Relaxed point defects in Cs2In6Ge3Te14 (P-3m1)

Each is one defect in a periodic cell, named by the atoms that it adds and removes. Nearby atoms may have rearranged, and its site needn't be the most stable one. Unless it was free, the lattice is the bulk crystal's, which may come from another functional.

One Te vacancy (Cs6Ge9In18Te41, charge -3, atomic moments summing to 0.6 μB), loosely relaxed in r2SCAN+rVV10:
74
Lattice="0 0 14.7554 12.8748 7.4333 0 0 14.8665 0" pbc="T T T"
Ge 0.008 0.026 0.067
Ge 4.266 7.452 0.067
Te 0.005 9.903 1.626
Te 8.591 9.918 1.641
Te 10.819 13.579 1.631
Te 6.488 6.154 1.686
Te 4.308 9.996 1.714
Te 12.855 9.998 1.705
Te 2.211 13.614 1.681
Te 4.326 17.338 1.663
Te 8.611 17.449 1.71
Te 6.323 13.533 1.774
Te 2.025 6.165 1.877
Te 10.633 20.966 1.883
In 2.128 1.245 2.945
In 8.61 12.442 2.914
In 6.521 16.062 2.928
In 10.703 16.063 2.908
In 4.301 4.971 2.984
In 2.171 8.722 3.004
In 6.43 8.654 2.951
In 10.736 8.66 2.986
In 0.048 12.384 2.987
Cs 0.015 4.885 5.293
Cs 4.534 12.508 5.405
Cs 8.611 19.77 5.376
Te 2.242 1.394 5.688
Te 4.419 4.696 5.721
Te 6.657 8.631 5.696
Te 10.521 8.83 5.726
Te 2.048 9.232 5.714
Te 0.46 12.024 5.699
Te 8.724 12.262 5.694
Te 10.901 16.062 5.682
Te 6.482 16.171 5.703
Ge 4.239 7.429 5.858
Ge 12.841 22.241 5.859
Ge 8.69 14.81 6.342
Ge 4.228 7.422 8.357
Ge 12.843 7.465 8.356
Ge 8.894 14.686 8.863
Te 2.004 6.209 9.045
Te 6.378 6.106 9.124
Te 10.658 6.193 9.071
Te 4.275 9.95 9.089
Te 12.83 9.986 9.09
Te 6.45 13.566 9.097
Te 2.18 13.687 9.111
Te 8.643 17.356 9.113
Cs 4.378 17.267 9.303
Cs 8.467 9.799 9.419
Cs 0.005 10.039 9.406
In 10.51 13.751 11.297
In 2.137 6.222 11.828
In 6.285 6.226 11.892
In 10.755 6.246 11.855
In 4.234 9.828 11.86
In 12.826 9.874 11.866
In 2.021 13.7 11.877
In 6.438 13.653 11.859
In 8.54 17.305 11.871
Te 12.711 12.47 12.898
Te 8.602 12.337 12.995
Te 10.756 16.094 13.045
Te 4.194 4.83 13.086
Te 8.531 4.987 13.072
Te 1.993 8.713 13.071
Te 6.466 8.724 13.126
Te 10.581 8.74 13.067
Te 4.224 12.387 13.059
Te 6.281 16.168 13.053
Te 12.824 19.7 13.063
Te 2.161 1.312 13.158
Ge 8.661 14.826 14.673

One interstitial Cs atom (Cs7Ge9In18Te42, charge +1), relaxed in r2SCAN+rVV10:
76
Lattice="0 0 14.7554 12.8748 7.4333 0 0 14.8665 0" pbc="T T T"
Ge 4.224 7.486 0.055
Ge 8.594 14.786 0.053
Te 10.775 6.223 1.391
Te 0.068 2.652 1.55
Te 2.323 13.612 1.547
Te 1.992 6.174 1.631
Te 6.341 13.51 1.63
Te 4.296 2.484 1.699
Te 6.516 6.084 1.748
Te 8.55 9.897 1.701
Te 4.273 10.035 1.75
Te 10.82 13.554 1.747
Te 12.845 17.328 1.699
Te 8.526 17.473 1.742
In 10.864 8.697 2.726
In 0.088 12.5 2.727
In 2.072 1.206 2.821
In 4.206 5.031 2.883
In 2.163 8.632 2.924
In 6.355 8.601 2.906
In 8.552 12.429 2.927
In 6.457 16.001 2.879
In 10.623 16.075 2.901
Cs 9.338 5.394 4.483
Cs 12.647 12.493 5.247
Cs 4.275 12.142 5.257
Te 10.738 8.767 5.517
Te 0.091 12.35 5.516
Te 2.228 1.286 5.588
Te 3.662 4.922 5.632
Te 6.094 15.584 5.628
Te 6.522 8.411 5.686
Te 2.043 8.816 5.7
Te 8.662 12.232 5.702
Te 10.547 16.308 5.682
Ge 0.024 0.016 6.103
Ge 4.17 7.417 6.219
Ge 8.506 14.774 6.217
Cs 7.034 4.062 6.71
Ge 12.848 7.42 8.543
Ge 4.212 7.487 8.666
Ge 8.589 14.774 8.664
Te 10.634 6.139 9.047
Te 12.823 9.969 9.034
Te 2.178 13.575 9.035
Te 4.19 10.036 9.144
Te 10.788 13.487 9.14
Te 2.071 6.126 9.199
Te 6.341 13.599 9.2
Te 6.499 6.45 9.321
Te 8.836 17.274 9.319
Cs 0.067 9.841 9.53
Cs 8.549 10.002 9.525
Cs 4.169 2.41 9.651
In 0.022 2.419 11.811
In 10.788 6.232 11.825
In 2.104 13.682 11.813
In 4.324 9.851 11.915
In 10.692 13.689 11.912
In 2.203 6.234 11.97
In 6.499 13.66 11.972
In 6.352 6.278 12.091
In 8.614 17.232 12.087
Te 2.329 1.35 12.957
Te 10.648 8.74 13.021
Te 0.016 12.291 13.024
Te 8.618 4.978 13.111
Te 4.257 12.399 13.087
Te 12.865 12.358 13.085
Te 4.266 4.831 13.189
Te 2.072 8.749 13.154
Te 6.554 8.807 13.211
Te 8.612 12.288 13.152
Te 10.903 16.142 13.209
Te 6.317 16.152 13.184
Ge 0.095 0.059 14.616

One interstitial In atom (Cs6Ge9In19Te42, charge +1), loosely relaxed in r2SCAN+rVV10:
76
Lattice="0 0 14.7554 12.8748 7.4333 0 0 14.8665 0" pbc="T T T"
Ge 4.275 7.421 0.036
Ge 8.563 14.864 0.039
Te 10.715 6.188 1.499
Te 0.054 2.635 1.592
Te 2.308 13.601 1.593
Te 2.043 6.131 1.694
Te 6.549 6.096 1.707
Te 8.571 9.914 1.701
Te 4.312 10.024 1.704
Te 6.328 13.572 1.7
Te 10.834 13.599 1.705
Te 4.304 17.349 1.697
Te 12.865 17.337 1.696
Te 8.546 17.498 1.706
In 2.083 1.206 2.842
In 10.85 8.678 2.771
In 0.064 12.494 2.77
In 4.291 5.012 2.899
In 2.203 8.638 2.882
In 6.38 8.605 2.894
In 8.582 12.464 2.885
In 6.485 16.078 2.906
In 10.635 16.101 2.894
Cs 9.256 5.353 4.668
Cs 4.265 12.261 5.245
Cs 12.756 12.443 5.245
Te 2.22 1.282 5.609
Te 10.75 8.806 5.56
Te 0.127 12.344 5.559
Te 3.898 4.847 5.686
Te 6.565 8.439 5.671
Te 2.097 8.744 5.661
Te 8.645 12.322 5.662
Te 6.145 15.813 5.693
Te 10.585 16.36 5.669
Ge 0.017 0.013 6.131
Ge 4.244 7.4 6.206
Ge 8.537 14.852 6.207
In 6.824 18.801 6.812
Ge 4.218 7.435 8.643
Ge 12.863 7.427 8.571
Ge 8.552 14.809 8.644
Te 10.654 6.153 9.073
Te 4.235 9.976 9.148
Te 12.862 9.977 9.069
Te 2.196 13.585 9.07
Te 2.048 6.117 9.17
Te 6.457 6.215 9.188
Te 10.756 13.549 9.152
Te 6.323 13.594 9.169
Te 8.625 17.357 9.191
Cs 0.024 9.896 9.513
Cs 8.581 9.94 9.511
Cs 4.096 2.371 9.655
In 0.013 2.42 11.851
In 2.191 6.226 11.944
In 10.791 6.23 11.853
In 4.291 9.827 11.927
In 2.101 13.67 11.851
In 6.488 13.654 11.943
In 10.652 13.671 11.932
In 6.34 6.217 11.98
In 8.552 17.253 11.982
Te 2.293 1.326 13.024
Te 4.259 4.81 13.147
Te 8.593 4.965 13.08
Te 6.553 8.739 13.118
Te 10.642 8.736 13.053
Te 0.011 12.283 13.054
Te 4.269 12.381 13.09
Te 12.853 12.375 13.093
Te 6.293 16.154 13.143
Te 10.838 16.174 13.126
Te 2.048 8.721 13.151
Te 8.573 12.281 13.156
Ge 0.056 0.034 14.674

One interstitial In atom (Cs6Ge9In19Te42, charge +3), loosely relaxed in r2SCAN+rVV10:
76
Lattice="0 0 14.7554 12.8748 7.4333 0 0 14.8665 0" pbc="T T T"
In 8.576 4.959 0.973
Te 4.271 2.465 1.63
Te 0.033 2.624 1.64
Te 2.003 6.147 1.646
Te 6.256 6.281 1.648
Te 10.907 6.297 1.582
Te 0.021 9.902 1.618
Te 8.588 9.937 1.619
Te 6.324 13.528 1.645
Te 2.288 13.584 1.639
Te 8.565 17.152 1.636
Te 4.266 10.05 1.651
Te 10.836 13.539 1.652
In 2.068 1.195 2.882
In 2.213 8.63 2.885
In 6.395 8.826 2.932
In 10.782 8.815 2.918
In 0.15 12.364 2.917
In 8.58 12.472 2.885
In 6.314 15.973 2.947
In 10.829 15.999 2.929
In 4.11 4.911 2.951
Cs 4.279 12.38 5.522
Cs 12.861 12.387 5.521
Te 2.21 1.279 5.636
Te 2.07 8.703 5.643
Te 8.579 12.306 5.642
Te 4.307 4.875 5.687
Te 6.525 8.66 5.67
Te 10.643 8.677 5.659
Te 6.372 16.152 5.685
Te 10.758 16.192 5.668
Te 12.84 19.746 5.657
Cs 8.564 4.944 5.829
Ge 0.005 0.005 6.144
Ge 4.272 7.438 6.152
Ge 8.575 14.847 6.15
Ge 0.024 0.015 8.58
Ge 4.254 7.455 8.588
Ge 8.582 14.825 8.587
Te 0.015 2.561 9.069
Te 2.05 6.176 9.089
Te 6.456 6.188 9.138
Te 10.695 6.176 9.135
Te 4.27 9.997 9.087
Te 2.225 13.604 9.068
Te 6.371 13.559 9.088
Te 10.792 13.571 9.086
Te 8.584 17.367 9.139
Cs 4.295 2.479 9.387
Cs 0.006 9.917 9.399
Cs 8.592 9.916 9.398
In 0.049 2.453 11.832
In 2.147 13.682 11.831
In 2.157 6.245 11.851
In 6.233 6.317 11.889
In 10.936 6.314 11.884
In 4.265 9.876 11.851
In 6.487 13.61 11.85
In 10.685 13.621 11.851
In 8.587 17.105 11.889
Te 8.58 4.954 12.861
Te 2.329 1.344 13.019
Te 1.984 8.768 13.039
Te 8.586 12.2 13.039
Te 4.234 4.859 13.097
Te 0 4.956 13.087
Te 6.504 8.775 13.107
Te 10.684 8.776 13.083
Te 0.066 12.295 13.082
Te 4.289 12.389 13.085
Te 6.326 16.103 13.097
Te 10.851 16.113 13.105
Ge 0.211 0.122 14.628
Ge 4.102 7.548 14.642
Ge 8.59 14.647 14.646

One interstitial In atom (Cs6Ge9In19Te42, charge -1), relaxed in r2SCAN+rVV10:
76
Lattice="0 0 14.7554 12.8748 7.4333 0 0 14.8665 0" pbc="T T T"
Ge 4.287 7.445 0.077
Ge 8.585 14.866 0.099
Te 8.565 9.911 1.623
Te 2.284 13.622 1.609
Te 12.856 17.33 1.642
Te 0.068 2.608 1.653
Te 10.762 6.218 1.699
Te 4.332 10.021 1.713
Te 10.828 13.618 1.73
Te 4.299 17.347 1.667
Te 6.546 6.111 1.758
Te 2.033 6.158 1.781
Te 6.354 13.561 1.83
Te 8.557 17.486 1.791
In 4.29 4.988 2.928
In 6.423 8.633 2.941
In 2.183 8.7 2.918
In 10.804 8.771 2.908
In 0.127 12.418 2.899
In 2.122 16.079 2.938
In 8.627 12.395 2.954
In 6.454 16.105 2.978
In 10.68 16.117 2.98
Cs 9.562 20.357 5.114
Cs 4.324 12.328 5.322
Cs 12.826 12.445 5.319
Te 10.54 9.179 5.641
Te 0.363 12.074 5.636
Te 3.92 4.791 5.72
Te 6.607 8.457 5.71
Te 2.134 8.985 5.688
Te 8.905 12.116 5.705
Te 2.342 16.108 5.683
Te 10.623 16.351 5.738
Ge 12.826 7.426 5.771
Te 6.02 15.911 5.756
Ge 8.497 14.781 6.018
Ge 4.226 7.419 6.101
In 6.808 18.791 6.606
Ge 12.833 7.413 8.282
Ge 8.524 14.816 8.49
Ge 4.223 7.416 8.559
Te 10.647 6.151 9.025
Te 12.82 9.94 9.009
Te 2.14 13.574 9.013
Te 4.239 9.955 9.133
Te 10.723 13.563 9.132
Te 8.551 17.354 9.148
Te 2.039 6.135 9.16
Te 6.434 6.158 9.155
Te 6.323 13.584 9.154
Cs 8.593 9.884 9.394
Cs 12.832 17.374 9.364
Cs 4.066 17.207 9.592
In 10.779 6.232 11.798
In 12.849 9.808 11.78
In 2.04 13.666 11.785
In 2.177 6.219 11.936
In 6.321 6.195 11.95
In 4.271 9.825 11.908
In 6.476 13.656 11.925
In 10.627 13.663 11.903
In 8.519 17.238 11.94
Te 2.249 1.308 12.999
Te 10.61 8.72 13.031
Te 12.849 19.716 13.045
Te 4.241 4.803 13.148
Te 6.52 8.714 13.124
Te 12.83 12.338 13.052
Te 4.227 12.393 13.052
Te 10.795 16.161 13.133
Te 8.589 19.823 13.059
Te 2.036 8.715 13.152
Te 8.555 12.288 13.165
Te 6.275 16.146 13.15
Ge 0.045 0.026 14.745

One interstitial In atom (Cs6Ge9In19Te42, charge -3), relaxed in r2SCAN+rVV10:
76
Lattice="0 0 14.7554 12.8748 7.4333 0 0 14.8665 0" pbc="T T T"
Ge 4.294 7.422 0.114
Te 0.063 2.596 1.624
Te 2.322 13.632 1.619
Te 12.846 17.318 1.635
Te 4.329 2.5 1.723
Te 8.569 9.932 1.677
Te 6.403 13.607 1.651
Te 10.857 13.579 1.722
Te 10.768 21.053 1.694
Te 4.364 10.004 1.8
Te 8.609 17.503 1.785
Te 6.527 6.098 1.865
Te 2.055 6.181 1.88
In 2.121 1.223 2.938
In 10.817 8.736 2.892
In 0.158 12.416 2.868
In 8.612 12.469 2.941
In 6.526 16.09 2.95
In 2.174 8.741 3.002
In 10.675 16.063 2.973
In 4.277 4.981 3.084
In 6.459 8.628 3.057
Cs 9.694 20.158 5.128
Cs 4.504 12.266 5.445
Cs 12.731 12.47 5.436
Te 10.668 8.959 5.641
Te 0.502 12.075 5.612
Te 2.203 1.388 5.686
Te 1.984 9.252 5.713
Te 8.626 12.326 5.713
Te 6.237 15.878 5.725
Te 3.799 4.644 5.825
Te 6.719 8.437 5.793
Te 10.703 16.183 5.754
Ge 4.162 7.45 5.91
Ge 12.871 22.245 5.968
In 6.695 4.123 6.457
Ge 8.566 14.843 6.519
Ge 4.192 7.449 8.431
Ge 12.868 22.292 8.468
Te 12.605 10.002 9.044
Te 10.939 13.135 9.008
Te 2.251 13.6 9.02
Te 8.283 17.739 8.989
Te 10.697 20.901 9.036
Te 6.38 6.142 9.131
Te 1.992 6.198 9.12
Te 4.184 9.986 9.11
Te 6.158 13.535 9.062
Ge 8.602 14.861 9.057
Cs 8.431 9.905 9.272
Cs 12.816 17.3 9.296
Cs 4.115 2.378 9.532
In 10.694 13.596 11.698
In 8.482 17.318 11.714
In 12.818 9.875 11.803
In 2.082 13.642 11.782
In 6.413 13.609 11.792
In 10.754 21.065 11.804
In 2.167 6.222 11.887
In 6.327 6.186 11.917
In 4.262 9.817 11.876
Te 10.797 16.169 12.791
Te 2.229 1.314 12.962
Te 12.868 19.712 13.031
Te 6.511 8.705 13.109
Te 10.619 8.688 13.068
Te 8.565 12.33 13.055
Te 4.234 12.363 13.099
Te 12.84 12.379 13.114
Te 6.337 16.112 13.07
Te 8.568 19.809 13.097
Te 4.232 4.83 13.156
Te 2.06 8.695 13.17
Ge 0.039 0.033 14.707
Ge 8.558 14.844 14.696

One interstitial In atom (Cs6Ge9In19Te42, charge -2, atomic moments summing to 0.6 μB), relaxed in r2SCAN+rVV10:
76
Lattice="0 0 14.7554 12.8748 7.4333 0 0 14.8665 0" pbc="T T T"
Ge 4.293 7.423 0.116
Te 2.324 13.636 1.64
Te 12.872 17.33 1.626
Te 4.297 2.511 1.692
Te 0.042 2.597 1.658
Te 8.563 9.892 1.65
Te 6.376 13.594 1.69
Te 10.845 13.581 1.675
Te 8.603 17.504 1.75
Te 10.764 21.037 1.725
Te 6.527 6.088 1.822
Te 4.37 10.005 1.779
Te 2.041 6.185 1.896
In 10.797 8.722 2.911
In 0.164 12.414 2.888
In 8.612 12.428 2.885
In 6.497 16.111 2.902
In 10.685 16.073 2.917
In 2.115 1.23 2.95
In 6.45 8.608 3.03
In 2.185 8.747 2.995
In 4.281 4.982 3.053
Cs 9.698 20.144 5.15
Cs 4.497 12.334 5.399
Cs 12.727 12.368 5.406
Te 0.532 12.056 5.628
Te 2.213 1.411 5.695
Te 10.581 8.983 5.653
Te 2.04 9.251 5.718
Te 8.658 12.273 5.664
Te 6.194 15.91 5.684
Te 10.712 16.161 5.7
Te 3.825 4.698 5.808
Te 6.707 8.366 5.768
Ge 4.164 7.453 5.948
Ge 12.843 22.263 5.86
Ge 8.536 14.821 6.292
In 6.709 4.131 6.585
Ge 4.198 7.443 8.45
Ge 12.849 7.44 8.367
Ge 8.549 14.826 8.775
Te 12.664 9.996 9.039
Te 2.216 13.63 9.026
Te 10.687 20.949 9.041
Te 2.012 6.166 9.139
Te 4.214 9.984 9.127
Te 10.789 13.311 9.071
Te 6.195 13.581 9.105
Te 8.414 17.541 9.063
Te 6.41 6.159 9.152
Cs 8.454 9.875 9.244
Cs 0.007 9.933 9.334
Cs 4.075 2.381 9.569
In 12.827 9.855 11.8
In 10.669 13.61 11.813
In 2.076 13.656 11.791
In 8.518 17.292 11.83
In 10.774 21.079 11.809
In 2.173 6.226 11.906
In 6.318 6.183 11.94
In 4.266 9.825 11.894
In 6.434 13.639 11.858
Te 10.812 16.159 12.936
Te 2.23 1.314 12.986
Te 12.871 19.715 13.041
Te 8.583 4.954 13.085
Te 6.507 8.702 13.12
Te 10.623 8.696 13.065
Te 8.547 12.309 13.106
Te 4.236 12.378 13.092
Te 12.844 12.363 13.102
Te 6.315 16.141 13.098
Te 4.23 4.816 13.157
Te 2.053 8.703 13.168
Ge 0.037 0.028 14.738
Ge 8.572 14.857 14.747

One interstitial Ge atom (Cs6Ge10In18Te42, charge +2), relaxed in r2SCAN+rVV10:
76
Lattice="0 0 14.7554 12.8748 7.4333 0 0 14.8665 0" pbc="T T T"
Ge 4.318 7.431 0.012
Ge 12.813 20.294 0.279
Te 0.021 2.484 1.595
Te 4.328 9.96 1.642
Te 4.28 17.321 1.65
Te 8.566 17.389 1.632
Te 2.005 6.101 1.685
Te 6.531 6.062 1.672
Te 8.582 9.894 1.651
Te 6.272 13.516 1.679
Te 10.82 13.506 1.703
Te 12.871 17.355 1.827
Te 2.247 13.329 1.98
Te 10.541 20.862 2.018
In 4.259 5.004 2.887
In 2.252 8.587 2.888
In 6.406 8.566 2.868
In 10.719 8.63 2.915
In 8.536 12.44 2.881
In 2.16 15.983 2.871
In 6.47 16.019 2.861
In 10.625 16.003 2.878
In 12.822 19.744 3.331
Cs 8.373 4.835 5.413
Cs 0.009 5.262 5.419
Cs 4.473 12.318 5.437
Te 6.611 8.614 5.637
Te 10.826 9.09 5.628
Te 2.295 16.017 5.619
Te 6.348 16.158 5.636
Te 10.735 16.204 5.638
Te 4.181 4.908 5.669
Te 2.193 8.823 5.651
Te 8.561 12.358 5.666
Te 12.529 19.839 6.024
Ge 4.343 7.457 6.172
Ge 12.848 7.567 6.175
Ge 8.549 14.904 6.186
Ge 4.344 7.486 8.614
Ge 12.867 7.673 8.592
Ge 8.57 14.935 8.625
Te 0.065 2.806 8.992
Te 10.48 6.674 8.997
Te 2.313 13.98 8.964
Te 2.189 6.113 9.123
Te 6.575 6.251 9.13
Cs 0.065 9.561 9.092
Te 4.254 10.031 9.138
Te 10.742 13.593 9.106
Te 6.321 13.725 9.125
Te 8.695 17.48 9.127
Cs 4.504 2.658 9.298
Cs 8.401 10.158 9.278
In 0.025 2.648 11.712
In 10.73 6.25 11.694
In 2.145 13.673 11.686
In 6.373 6.234 11.903
In 2.259 6.26 11.897
In 4.29 9.868 11.915
In 6.519 13.679 11.894
In 10.633 13.692 11.884
In 8.608 17.307 11.9
Te 12.868 19.412 12.229
Te 8.58 12.211 13.034
Te 2.145 1.297 13.067
Te 4.301 4.782 13.062
Te 0.004 5.039 13.108
Te 8.639 5.012 13.077
Te 2.066 8.734 13.143
Te 6.529 8.733 13.128
Te 10.765 8.75 13.061
Te 4.252 12.455 13.064
Te 6.362 16.179 13.11
Te 10.808 16.156 13.162
Ge 0.007 0.52 14.539
Ge 8.57 14.875 14.753

One interstitial Ge atom (Cs6Ge10In18Te42, charge +4), relaxed in r2SCAN+rVV10:
76
Lattice="0 0 14.7554 12.8748 7.4333 0 0 14.8665 0" pbc="T T T"
Ge 8.595 4.962 1.069
Te 10.884 6.291 1.363
Te 8.556 17.208 1.45
Te 6.318 6.239 1.493
Te 4.24 2.45 1.614
Te 0.037 9.897 1.615
Te 4.279 10.014 1.641
Te 8.588 9.956 1.614
Te 2.252 13.594 1.647
Te 10.808 13.572 1.634
Te 0.034 2.594 1.653
Te 2.02 6.159 1.651
Te 6.347 13.534 1.651
In 4.152 4.912 2.914
In 2.216 8.636 2.928
In 6.415 8.772 2.898
In 10.764 8.764 2.886
In 0.084 12.379 2.885
In 8.591 12.472 2.931
In 6.337 16.011 2.904
In 10.788 16.046 2.888
In 2.07 16.058 2.939
Cs 4.291 12.366 5.492
Cs 12.867 12.401 5.492
Te 6.553 8.618 5.636
Te 10.62 8.641 5.628
Te 6.386 16.189 5.645
Te 10.735 16.239 5.627
Te 12.776 19.748 5.626
Te 4.346 4.866 5.654
Te 2.097 8.698 5.683
Te 8.599 12.334 5.684
Te 2.199 16.124 5.686
Cs 8.559 4.948 5.81
Ge 4.302 7.417 6.167
Ge 12.854 7.424 6.165
Ge 8.574 14.886 6.166
Ge 4.293 7.428 8.615
Ge 12.863 7.427 8.611
Ge 8.579 14.875 8.614
Te 0.025 2.551 9.06
Te 2.061 6.177 9.078
Te 4.273 9.981 9.076
Te 2.224 13.623 9.064
Te 6.386 13.551 9.071
Te 10.785 13.589 9.073
Te 6.49 6.156 9.192
Te 10.662 6.158 9.198
Te 8.56 17.413 9.193
Cs 4.305 2.491 9.336
Cs 8.583 9.898 9.363
Cs 12.865 17.35 9.377
In 0.036 2.467 11.816
In 2.154 6.228 11.832
In 4.292 9.879 11.836
In 6.467 13.609 11.824
In 10.704 13.645 11.833
In 2.15 13.662 11.82
In 6.231 6.311 11.957
In 10.937 6.318 11.955
In 8.575 17.106 11.956
Te 2.279 1.316 13.09
Te 4.203 4.836 13.11
Te 8.584 4.957 13.063
Te 2.033 8.746 13.074
Te 6.52 8.796 13.117
Te 10.692 8.806 13.109
Te 0.091 12.289 13.108
Te 8.59 12.255 13.075
Te 4.292 12.384 13.096
Te 12.872 12.392 13.096
Te 6.288 16.076 13.108
Te 10.871 16.118 13.111
Ge 0.242 0.144 14.645
Ge 4.071 7.548 14.642
Ge 8.565 14.606 14.643

One interstitial Ge atom (Cs6Ge10In18Te42, charge -2), loosely relaxed in r2SCAN+rVV10:
76
Lattice="0 0 14.7554 12.8748 7.4333 0 0 14.8665 0" pbc="T T T"
Ge 4.318 7.452 0.019
Ge 8.566 14.998 0.068
Te 2.023 6.128 1.641
Te 10.646 6.173 1.586
Te 12.851 10.086 1.591
Te 2.21 13.623 1.602
Te 6.521 6.203 1.66
Te 8.594 9.974 1.696
Te 4.245 10.067 1.734
Te 10.777 13.637 1.702
Te 4.326 17.324 1.734
Te 6.199 13.564 1.817
Te 12.842 17.309 1.771
Te 8.501 17.539 1.923
In 2.036 1.25 2.833
In 4.282 5.028 2.85
In 12.869 19.913 2.834
In 2.194 8.606 2.924
In 6.384 8.704 2.873
In 10.805 8.658 2.854
In 8.524 12.531 2.93
In 10.602 16.089 3.027
In 6.469 16.024 3.085
Cs 0.072 4.951 5.133
Cs 4.324 12.37 5.368
Cs 8.596 19.738 5.497
Te 4.356 4.861 5.624
Te 6.559 8.693 5.643
Te 10.726 8.667 5.629
Te 0.026 12.283 5.599
Te 2.217 16.104 5.6
Te 2.13 8.619 5.709
Te 8.525 12.285 5.692
Te 10.805 16.05 5.785
Te 6.398 16.098 5.861
Ge 4.377 7.397 6.196
Ge 0.04 14.808 6.235
Ge 8.599 14.786 6.532
Te 11.025 12.68 8.483
Ge 4.468 7.353 8.64
Ge 0.115 14.786 8.7
Te 12.673 9.96 8.957
Te 2.501 5.751 9.098
Te 4.247 9.914 9.113
Te 2.419 13.534 9.062
Ge 8.76 14.602 9.064
Te 10.778 20.833 9.064
Te 6.748 6.203 9.155
Te 6.252 13.5 9.154
Te 8.645 17.433 9.158
Cs 0.106 10.149 9.398
Cs 4.578 17.213 9.462
Cs 8.452 9.899 9.562
Ge 12.299 14.06 10.29
In 10.087 14.261 11.64
In 12.843 9.892 11.734
In 10.779 6.232 11.822
In 2.123 13.705 11.822
In 2.366 6.123 11.869
In 6.448 6.324 11.918
In 4.237 9.883 11.903
In 6.399 13.653 11.905
In 8.524 17.434 11.913
Te 12.75 12.533 12.677
Te 2.238 1.385 12.958
Te 1.992 8.653 12.987
Te 10.616 8.758 12.998
Te 0.02 12.318 13.044
Te 6.509 8.831 13.139
Te 6.291 16.192 13.092
Te 4.437 4.86 13.197
Te 8.598 5.083 13.178
Te 4.216 12.398 13.169
Te 8.583 12.438 13.165
Te 10.644 16.408 13.453
Ge 12.856 7.457 14.676

One interstitial Ge atom (Cs6Ge10In18Te42, charge -4), loosely relaxed in r2SCAN+rVV10:
76
Lattice="0 0 14.7554 12.8748 7.4333 0 0 14.8665 0" pbc="T T T"
Ge 12.63 7.488 0.025
Te 10.375 6.389 1.324
Te 10.744 13.491 1.449
Te 4.298 2.487 1.64
Te 2.067 6.132 1.624
Te 8.513 9.988 1.594
Te 6.294 13.658 1.619
Te 6.506 6.147 1.67
Te 4.298 10.069 1.707
Te 12.858 10.136 1.716
Te 8.653 17.531 1.65
Te 0.045 9.954 1.77
Te 1.698 13.503 1.912
In 10.685 15.937 2.696
In 8.52 12.49 2.827
In 6.545 16.153 2.848
In 2.071 1.239 2.906
In 4.274 5.005 2.908
In 2.24 8.61 2.895
In 6.396 8.661 2.882
In 10.731 8.786 2.966
Ge 12.264 21.272 3.366
In 12.321 18.779 4.22
Cs 8.464 5.073 5.341
Cs 4.61 12.389 5.255
Cs 0.151 4.807 5.406
Te 10.899 16.253 5.478
Te 6.622 8.605 5.648
Te 8.894 12.423 5.577
Te 6.41 16.232 5.62
Te 4.397 4.775 5.676
Te 2.208 8.649 5.667
Te 10.515 8.905 5.72
Te 2.307 16.136 5.663
Ge 0.058 14.605 5.96
Ge 4.388 7.352 6.265
Ge 8.623 14.979 6.298
Te 0.973 11.827 6.447
Ge 0.096 14.877 8.471
Ge 4.4 7.429 8.763
Ge 8.698 15.013 8.835
Te 6.397 13.5 8.911
Te 11.054 13.521 8.931
Te 8.255 17.842 8.942
Te 6.567 5.737 9.028
Te 1.99 6.281 9.035
Te 4.232 10.114 9.013
Te 12.863 10.016 9.057
Te 10.745 21.023 9.063
Cs 8.654 9.972 9.276
Te 2.299 13.665 9.282
Cs 4.198 2.431 9.358
Cs 12.863 17.406 9.552
In 6.404 13.686 11.658
In 10.74 13.674 11.66
In 8.519 17.415 11.658
In 0.061 2.462 11.824
In 6.407 6.209 11.752
In 2.16 6.274 11.783
In 10.757 6.3 11.808
In 4.27 9.941 11.769
In 2.078 13.772 12.02
Te 6.529 8.745 12.918
Te 10.591 8.852 12.929
Te 8.567 12.388 12.913
Te 6.312 16.198 12.892
Te 10.747 16.207 12.884
Te 4.267 4.928 13.036
Te 2.297 1.439 13.111
Te 8.579 4.997 13.079
Te 2.06 8.774 13.056
Te 4.322 12.426 13.119
Te 12.863 12.453 13.062
Te 12.807 19.805 13.139
Ge 8.552 14.875 14.56
Ge 4.275 7.443 14.701
